Relaxed surfaces of In4SnS8 (R3m)

Miller indices refer to the conventional cell with roughly a = 7.6 Å, c = 18.5 Å. A slab's termination, or an adsorbate's site, needn't be the most stable one. Unless it was free, the lattice is the bulk crystal's, which may come from another functional.

A (01-12) slab (8 In, 16 S and 2 Sn atoms), relaxed in r2SCAN+rVV10 with the first 12 atoms held:
26
Lattice="7.549 0 0 0 7.5511 0 0 0 22.5708" pbc="T T F"
Sn 2.026 3.776 9.879
In 5.526 3.776 9.87
S 3.713 1.929 9.991
S 3.713 5.623 9.991
S 0.018 2.027 10.062
S 0.018 5.525 10.062
S 1.768 3.776 12.535
S 5.857 3.776 12.509
S 1.853 0 12.671
S 5.642 0 12.718
In 0.009 1.744 12.742
In 0.009 5.807 12.742
S 2.068 0 6.935
S 5.541 0 7.066
S 5.487 3.776 7.252
S 1.913 3.776 7.376
In 3.771 1.889 7.489
In 3.771 5.662 7.489
In 0.064 0 8.45
In 3.851 3.776 14.038
In 1.869 0 15.136
Sn 5.688 0 15.12
S 7.492 1.754 15.414
S 7.492 5.797 15.414
S 3.813 1.736 15.61
S 3.813 5.815 15.61

A (11-20) slab (12 In, 24 S and 3 Sn atoms), relaxed in r2SCAN+rVV10:
39
Lattice="7.549 0 0 -0.0042 10.6774 0 0 0 25.9443" pbc="T T F"
S 0.165 1.486 7.135
S 0.223 6.358 7.37
In 0.091 3.806 7.842
S 5.436 9.192 8.99
S 2.009 9.132 9.068
In 7.483 10.647 9.067
S 5.591 4.236 9.239
In 5.932 6.752 9.273
S 1.999 4.193 9.453
Sn 1.64 6.683 9.469
S 3.774 6.809 10.95
S 3.816 1.362 11.123
In 7.439 4.107 11.06
In 3.761 9.472 11.116
S 7.483 1.435 11.205
S 7.524 6.719 11.249
In 1.976 1.198 12.972
Sn 5.514 1.173 12.972
S 1.665 3.868 12.972
S 5.669 3.878 12.972
In 3.635 5.337 12.972
S 1.962 9.369 12.972
S 5.633 9.392 12.972
S 7.483 1.435 14.739
S 7.524 6.719 14.695
S 3.816 1.362 14.821
In 3.761 9.472 14.828
In 7.439 4.107 14.885
S 3.774 6.809 14.994
S 1.999 4.193 16.492
Sn 1.64 6.683 16.475
S 5.591 4.236 16.706
In 5.932 6.752 16.671
S 2.009 9.132 16.877
In 7.483 10.647 16.877
S 5.436 9.192 16.955
In 0.091 3.806 18.103
S 0.223 6.358 18.575
S 0.165 1.486 18.809

A (11-23) slab (16 In, 32 S and 4 Sn atoms), relaxed in r2SCAN+rVV10 with the first 18 atoms held:
52
Lattice="7.549 0 0 -3.7724 12.5218 0 0 0 27.8927" pbc="T T F"
In 3.782 5.863 11.877
S 2.081 3.926 12.532
S 5.54 3.937 12.556
S 3.713 10.215 12.687
S 0.018 10.156 12.792
In -2.023 8.492 13.364
Sn 2.026 8.496 13.372
In 3.782 2.188 13.609
In 0.071 4.532 13.818
S 1.866 0.6 14.331
S 5.625 0.58 14.289
S 3.713 6.873 14.262
S 0.018 6.992 14.284
In 0.009 11.554 15.096
S -1.692 9.617 15.751
S 1.768 9.629 15.775
S 3.713 3.385 15.906
S 0.018 3.326 16.012
In -0.045 2.948 7.484
S 1.812 1.468 7.757
S 5.589 1.55 7.894
In -3.743 12.47 9.015
S 2.084 10.598 9.099
S -1.972 10.646 9.211
S -0.065 4.531 9.305
S 3.801 4.406 9.54
In 1.891 2.835 10.153
Sn 5.632 2.843 10.186
In 3.794 9.149 10.434
In 0.094 11.207 10.515
S 3.791 1.17 11.033
S -1.969 7.431 11.009
S -0.056 1.346 11.073
S 1.9 7.453 11.082
Sn 1.95 1.619 16.689
In 5.608 1.611 16.703
In 0.038 7.925 16.756
In 3.861 10.289 17.099
S 1.8 6.153 17.432
S 5.661 6.223 17.382
S 3.723 0.013 17.465
S 0.04 0.158 17.648
In 3.773 4.388 18.452
In -0.003 4.492 18.453
S 1.879 2.824 18.971
S 5.678 2.882 18.986
S -0.067 9.028 19.077
S 3.802 9.11 19.316
Sn -1.901 7.325 19.562
In 1.853 7.341 19.642
S 3.799 5.926 20.574
S -0.089 5.941 20.67

A (02-21) slab (16 In, 32 S and 4 Sn atoms), relaxed in r2SCAN+rVV10 with the first 18 atoms held:
52
Lattice="7.5511 0 0 -3.7756 12.5171 0 0 0 27.9108" pbc="T T F"
S 0 5.756 11.889
S 3.776 5.737 12.049
S -2.027 11.972 12.126
S 2.027 11.972 12.126
Sn 3.776 10.078 12.816
S 0 2.046 13.61
S -1.929 8.6 13.638
S 1.929 8.6 13.638
S 3.776 2.33 13.708
In 0 4.469 14.038
In 3.776 6.909 14.301
In 2.031 0.607 14.546
In 5.52 0.607 14.546
S 3.776 11.445 15.109
S 2.027 5.144 15.346
S 5.525 5.144 15.346
S 0 11.426 15.269
Sn 3.776 3.25 16.036
S 3.776 3.154 7.285
S 0 3.303 7.319
In 1.889 1.748 8.263
In 5.662 1.748 8.263
S 0 12.494 8.618
S 0 0.076 8.765
S -1.85 6.159 8.919
S 1.85 6.159 8.919
In 3.776 4.617 9.377
Sn 0 4.542 9.501
S 0 8.872 10.241
S 1.806 2.945 10.533
S 5.745 2.945 10.533
S 3.776 9.169 10.499
In 0 11.245 10.724
In 0 1.11 11.072
In -1.952 7.468 11.201
In 1.952 7.468 11.201
S 1.962 1.744 16.926
S 5.589 1.744 16.926
S 0 7.794 16.859
S 3.776 7.853 16.896
In 3.776 10.291 17.3
In 3.776 0.004 17.463
In 1.897 6.193 17.73
In 5.654 6.193 17.73
S 3.776 4.601 18.343
S 0 4.549 18.711
S -1.731 10.952 18.721
S 1.731 10.952 18.721
Sn 0 9.12 18.879
S -1.827 7.718 20.125
S 1.827 7.718 20.125
In 0 6.179 20.449
